Relaxed surfaces of S9Ca12As2Sb4Mg6 (C2/m)

Miller indices refer to the conventional cell with roughly a = 7.4 Å, b = 12.8 Å, c = 17.0 Å, beta = 90.1°. A slab's termination, or an adsorbate's site, needn't be the most stable one. Unless it was free, the lattice is the bulk crystal's, which may come from another functional.

A (102) slab (8 As, 48 Ca, 24 Mg, 36 S and 16 Sb atoms), relaxed in r2SCAN+rVV10 with the first 33 atoms held:
132
Lattice="12.8427 0 0 0 22.5671 0 0 0 26.1962" pbc="T T F"
Sb 2.138 2.689 12.613
As 6.421 2.713 12.578
Sb 10.705 2.689 12.613
Mg 4.377 4.216 12.847
Mg 8.466 4.216 12.847
Ca 0 0.409 12.865
Ca 4.343 0.48 12.945
Ca 8.499 0.48 12.945
Mg 0 4.312 12.973
S 2.137 21.039 13.008
S 6.421 21.038 13.018
S 10.706 21.039 13.008
Ca 0 19.039 13.118
Ca 4.28 19.058 13.098
Ca 8.563 19.058 13.098
S 2.146 17.066 13.197
S 6.421 17.066 13.197
S 10.697 17.066 13.197
Ca 0 15.093 13.276
Ca 4.28 15.074 13.296
Ca 8.563 15.074 13.296
Mg 0 7.253 13.42
Ca 4.343 11.085 13.448
Ca 8.499 11.085 13.448
S 2.137 13.093 13.386
S 6.421 13.094 13.375
S 10.706 13.093 13.386
Mg 4.377 7.349 13.547
Mg 8.466 7.349 13.547
Ca 0 11.156 13.528
Sb 2.138 8.876 13.781
As 6.421 8.852 13.816
Sb 10.705 8.876 13.781
S 6.293 12.208 7.725
S 10.812 12.22 7.738
S 2.128 12.429 7.691
Mg 0.009 2.159 7.849
Sb 2.098 3.939 7.814
Sb 10.747 3.924 7.83
Ca 4.358 13.886 7.784
Ca 12.747 13.9 7.794
Mg 4.404 2.507 7.925
Ca 4.347 6.304 7.949
Ca 8.519 6.351 7.948
S 2.128 8.385 7.909
S 6.439 8.358 7.906
S 10.694 8.359 7.912
Ca 8.557 10.443 7.916
Mg 8.436 2.506 7.954
As 6.423 4.034 7.999
Ca 4.324 10.222 7.976
Ca 12.798 10.259 7.958
Ca 12.836 6.39 8.07
Sb 4.285 0.109 9.318
Sb 8.554 0.123 9.38
As 0.004 0.153 9.538
Mg 2.087 1.64 10.026
Mg 10.772 1.645 10.019
Mg 6.404 1.644 10.193
Ca 6.415 20.596 10.188
Ca 2.07 20.683 10.188
Ca 10.777 20.68 10.18
S 0.007 14.84 10.298
S 4.276 14.832 10.291
S 4.278 18.688 10.28
S 8.575 18.733 10.288
S 12.837 18.695 10.274
Mg 6.424 4.698 10.514
Ca 10.592 12.742 10.541
Ca 6.536 12.769 10.51
S 8.564 14.842 10.478
Ca 6.504 16.82 10.504
Ca 10.616 16.829 10.502
Ca 2.151 16.882 10.51
Mg 2.047 4.772 10.563
Mg 10.794 4.784 10.561
Ca 2.137 12.67 10.613
Ca 2.077 8.621 10.73
Ca 10.753 8.627 10.718
S 0.014 10.745 10.671
S 8.55 10.732 10.658
S 4.273 10.75 10.671
Ca 6.427 8.705 10.792
As -0.001 6.336 10.992
Sb 4.279 6.377 10.966
Sb 8.564 6.375 10.969
Sb 4.252 5.191 15.39
Sb 8.571 5.169 15.384
As 0 5.255 15.36
S 4.311 0.684 15.694
S 12.836 0.693 15.674
Ca 2.138 21.345 15.748
Ca 10.776 21.303 15.734
Ca 6.296 2.822 15.762
Ca 10.919 2.917 15.786
Ca 6.355 21.273 15.764
S 8.539 0.72 15.925
Mg 2.038 6.758 15.896
Mg 6.414 6.82 15.858
Mg 10.795 6.769 15.851
Ca 2.149 17.37 15.943
Ca 6.429 17.372 15.931
Ca 10.687 17.369 15.936
S 0.004 19.315 15.914
S 4.276 19.316 15.909
S 8.562 19.351 15.91
Ca 2.119 2.765 15.951
S 0.004 15.456 16.049
S 4.264 15.46 16.045
S 8.576 15.469 16.074
Ca 2.073 13.504 16.223
Ca 10.772 13.509 16.209
Ca 6.422 13.586 16.202
Mg 6.424 9.858 16.26
Mg 2.081 9.929 16.388
Mg 10.769 9.941 16.381
As 0.003 11.462 16.738
Sb 4.292 11.492 16.922
Sb 8.556 11.497 16.92
As 6.421 7.722 18.276
Ca 0.016 5.163 18.405
Ca 8.511 5.49 18.43
Ca 8.571 1.847 18.454
S 6.557 3.482 18.498
S 10.56 3.511 18.473
S 2.156 3.601 18.473
Ca 4.29 5.196 18.491
Sb 10.776 7.776 18.532
Mg 4.371 9.176 18.457
Mg 8.469 9.196 18.46
Mg 0.014 9.55 18.537
Sb 2.078 7.765 18.554

A (13-4) slab (8 As, 48 Ca, 24 Mg, 36 S and 16 Sb atoms), relaxed in r2SCAN+rVV10 with the first 66 atoms held:
132
Lattice="12.8448 0 0 0.001 22.5611 0 0 0 24.6139" pbc="T T F"
Sb 0.001 8.191 10.329
As 4.272 8.224 10.304
Sb 8.561 8.188 10.325
Ca 10.702 5.911 10.58
Mg 2.229 9.711 10.572
Mg 6.325 9.716 10.562
S 4.281 3.977 10.726
S 8.567 3.967 10.727
S 12.841 3.973 10.722
Ca 2.201 5.982 10.661
Ca 6.359 5.981 10.661
Mg 10.703 9.826 10.687
Ca 2.141 1.993 10.813
Ca 6.421 1.992 10.812
Ca 10.705 1.971 10.83
S 0 0 10.91
S 4.284 0.003 10.913
S 8.561 22.558 10.906
Ca 2.141 20.59 10.99
Ca 6.425 20.569 11.008
Ca 10.705 20.568 11.006
Mg 2.143 12.735 11.132
S 0.005 18.588 11.098
S 4.279 18.594 11.093
S 8.565 18.584 11.093
Mg 10.617 12.85 11.247
Ca 6.487 16.58 11.158
Ca 10.644 16.579 11.158
Ca 2.144 16.65 11.24
Mg 6.521 12.845 11.258
As 8.574 14.338 11.515
Sb 0 14.37 11.491
Sb 4.284 14.373 11.495
Sb 2.138 10.624 13.119
Sb 6.423 10.628 13.123
As 10.694 10.66 13.099
Ca 4.279 8.348 13.374
Mg 8.65 12.148 13.366
Mg 12.747 12.153 13.356
S 2.144 6.404 13.521
S 6.417 6.41 13.516
S 10.703 6.414 13.521
Ca 8.623 8.419 13.456
Ca 12.781 8.418 13.456
Mg 4.28 12.263 13.482
Ca 4.282 4.408 13.624
Ca 8.562 4.43 13.607
Ca 12.843 4.429 13.606
S 2.137 2.434 13.701
S 6.422 2.437 13.704
S 10.706 2.44 13.708
Ca 0.001 0.445 13.802
Ca 4.281 0.443 13.801
Ca 8.562 0.465 13.784
Mg 8.565 15.172 13.927
S 2.142 21.02 13.887
S 6.427 21.024 13.892
S 10.701 21.031 13.887
Mg 4.194 15.287 14.042
Ca 0.064 19.017 13.953
Ca 4.221 19.016 13.952
Ca 8.565 19.087 14.034
Mg 0.098 15.281 14.052
As 2.151 16.774 14.31
Sb 6.422 16.807 14.285
Sb 10.706 16.81 14.289
Sb 2.121 5.689 7.177
Sb 6.442 5.669 7.176
As 10.707 5.463 7.562
Mg 8.707 6.862 7.819
Mg 12.695 6.887 7.821
Ca 4.277 3.531 7.873
Ca 8.597 3.515 7.919
Ca 12.816 3.523 7.916
S 2.144 1.599 8.031
S 6.418 1.599 8.03
S 10.706 1.566 8.032
Mg 4.289 6.998 7.95
S 2.142 20.253 8.19
S 6.421 20.258 8.194
S 10.708 20.253 8.195
Ca 0.003 22.28 8.187
Ca 4.285 22.287 8.191
Ca 8.56 22.281 8.189
Mg 8.551 10.302 8.439
Ca 0.041 14.347 8.444
S 2.137 16.27 8.385
S 6.425 16.276 8.379
S 10.703 16.28 8.377
Ca 4.285 18.362 8.366
Ca 8.565 18.377 8.352
Ca 12.843 18.361 8.367
Mg 4.192 10.347 8.475
Mg 0.103 10.428 8.547
Sb 6.392 11.92 8.489
Sb 10.708 11.941 8.5
Ca 4.236 14.335 8.453
Ca 8.559 14.392 8.554
As 2.174 11.863 8.653
As 4.249 13.135 15.961
Ca 10.708 10.606 16.06
Sb 0.031 13.077 16.125
Sb 8.56 13.057 16.114
Mg 6.32 14.57 16.067
Mg 2.231 14.651 16.138
Ca 2.138 6.636 16.248
Ca 6.425 6.637 16.247
S 4.285 8.728 16.229
S 8.565 8.718 16.237
S 12.842 8.721 16.235
Ca 2.187 10.662 16.161
Ca 6.382 10.651 16.17
Mg 10.716 14.696 16.175
Ca 10.702 6.62 16.262
Ca 2.137 2.711 16.423
Ca 6.42 2.718 16.426
Ca 10.708 2.717 16.425
S 0.002 4.74 16.42
S 4.28 4.744 16.424
S 8.559 4.744 16.419
S 0.004 0.837 16.584
S 4.277 0.838 16.583
S 8.561 0.871 16.582
Mg 2.134 18 16.664
Ca 2.145 21.467 16.741
Ca 6.451 21.475 16.698
Ca 10.671 21.483 16.695
Mg 6.573 18.111 16.793
Mg 10.56 18.136 16.795
As 8.561 19.535 17.052
Sb 4.302 19.308 17.437
Sb 12.826 19.329 17.437

A (102) slab (8 As, 48 Ca, 24 Mg, 36 S and 16 Sb atoms), relaxed in r2SCAN+rVV10 with the first 66 atoms held:
132
Lattice="12.8427 0 0 0 22.5671 0 0 0 24.6398" pbc="T T F"
Sb 2.138 20.38 10.339
As 6.421 20.404 10.304
Sb 10.705 20.38 10.339
Ca 0 18.1 10.591
Mg 4.377 21.907 10.573
Mg 8.466 21.907 10.573
S 2.137 16.163 10.734
S 6.421 16.162 10.744
S 10.706 16.163 10.734
Ca 4.343 18.171 10.672
Ca 8.499 18.171 10.672
Mg 0 22.003 10.699
Ca 0 14.163 10.844
Ca 4.28 14.182 10.824
Ca 8.563 14.182 10.824
S 2.146 12.19 10.923
S 6.421 12.19 10.923
S 10.697 12.19 10.923
Ca 0 10.217 11.002
Ca 4.28 10.198 11.022
Ca 8.563 10.198 11.022
Mg 0 2.377 11.147
S 2.137 8.217 11.112
S 6.421 8.218 11.101
S 10.706 8.217 11.112
Ca 4.343 6.209 11.174
Ca 8.499 6.209 11.174
Mg 4.377 2.473 11.273
Mg 8.466 2.473 11.273
Ca 0 6.28 11.255
Sb 2.138 4 11.507
As 6.421 3.976 11.542
Sb 10.705 4 11.507
As 0 0.275 13.098
Sb 4.284 0.251 13.133
Sb 8.559 0.251 13.133
Mg 2.044 1.778 13.367
Mg 10.798 1.778 13.367
Ca 6.421 20.538 13.385
Mg 6.421 1.874 13.493
S 0 18.6 13.538
S 4.284 18.601 13.528
S 8.558 18.601 13.528
Ca 2.078 20.609 13.466
Ca 10.765 20.609 13.466
Ca 2.142 16.62 13.618
Ca 6.421 16.601 13.638
Ca 10.701 16.62 13.618
S 0 14.628 13.717
S 4.275 14.628 13.717
S 8.567 14.628 13.717
Ca 2.142 12.636 13.816
Ca 10.701 12.636 13.816
Ca 6.421 12.655 13.796
Mg 6.421 4.815 13.941
S 0 10.656 13.896
S 4.284 10.655 13.906
S 8.558 10.655 13.906
Ca 2.078 8.647 13.968
Ca 10.765 8.647 13.968
Ca 6.421 8.718 14.049
Mg 2.044 4.911 14.067
Mg 10.798 4.911 14.067
As 0 6.414 14.336
Sb 4.284 6.438 14.301
Sb 8.559 6.438 14.301
Sb 4.257 17.853 7.176
Sb 8.585 17.853 7.176
As 0 17.669 7.581
Mg 2.005 19.074 7.829
Mg 10.838 19.074 7.829
Ca 2.101 15.71 7.928
Ca 6.421 15.709 7.886
Ca 10.741 15.71 7.928
S 0 13.753 8.046
S 4.283 13.788 8.044
S 8.56 13.788 8.044
Mg 6.421 19.149 7.956
S 0 9.874 8.207
S 4.278 9.885 8.209
S 8.565 9.885 8.209
Ca 2.148 11.905 8.201
Ca 6.421 11.914 8.206
Ca 10.695 11.905 8.201
S 0 5.894 8.399
S 4.277 5.903 8.397
S 8.565 5.903 8.397
Ca 2.14 7.983 8.381
Ca 6.421 8.007 8.365
Ca 10.703 7.983 8.381
Mg 6.421 22.399 8.393
Sb 4.313 1.545 8.502
Sb 8.529 1.545 8.502
Ca 2.101 3.962 8.461
Ca 10.741 3.962 8.461
Mg 2.062 0.063 8.564
Mg 10.78 0.063 8.564
Ca 6.421 4.024 8.581
As 0 1.521 8.679
As 6.421 2.73 15.96
Ca 0 0.227 16.059
Sb 2.108 2.706 16.138
Sb 10.735 2.706 16.138
Mg 4.359 4.188 16.075
Mg 8.484 4.188 16.075
Ca 4.32 0.289 16.179
Ca 8.523 0.289 16.179
Mg 0 4.419 16.246
S 2.144 20.915 16.243
S 6.421 20.924 16.241
S 10.699 20.915 16.243
Ca 0 18.811 16.275
Ca 4.281 18.835 16.259
Ca 8.561 18.835 16.259
Ca 0 14.904 16.434
Ca 4.274 14.913 16.439
Ca 8.569 14.913 16.439
S 2.143 16.933 16.431
S 6.421 16.944 16.433
S 10.7 16.933 16.431
S 2.139 13.03 16.596
S 10.704 13.03 16.596
S 6.421 13.065 16.593
Mg 0 7.669 16.684
Ca 4.32 11.108 16.712
Ca 8.523 11.108 16.712
Mg 4.417 7.744 16.811
Mg 8.426 7.744 16.811
Ca 0 11.109 16.754
As 6.421 9.149 17.059
Sb 2.164 8.965 17.464
Sb 10.679 8.965 17.464

A (001) slab (2 As, 12 Ca, 6 Mg, 9 S and 4 Sb atoms), relaxed in r2SCAN+rVV10:
33
Lattice="7.4163 0 0 3.7082 6.4213 0 0 0 30.1235" pbc="T T F"
Mg 2.693 0 7.661
Mg 6.062 1.944 7.658
Mg 9.771 4.477 7.658
Sb 8.647 2.141 8.267
Sb 4.939 4.28 8.267
As 4.94 0 8.736
Ca 0.001 0 10.393
Ca 3.701 2.146 10.392
Ca 7.409 4.276 10.392
S 2.459 0 11.945
S 6.18 2.148 11.946
S 2.472 4.273 11.946
Ca 4.939 0 13.501
Ca 8.648 2.14 13.507
Ca 4.94 4.282 13.507
S 7.412 0 15.062
S 3.704 2.136 15.062
S 7.412 4.285 15.062
Ca 2.469 0 16.623
Ca 6.176 2.14 16.617
Ca 9.884 4.282 16.617
S 4.949 0 18.179
S 8.644 2.148 18.177
S 4.935 4.273 18.177
Ca 7.407 0 19.731
Ca 3.707 2.146 19.731
Ca 7.415 4.276 19.731
As 2.467 0 21.387
Sb 6.177 2.141 21.856
Sb 9.885 4.28 21.856
Mg 4.714 0 22.462
Mg 1.345 1.944 22.465
Mg 5.053 4.477 22.465
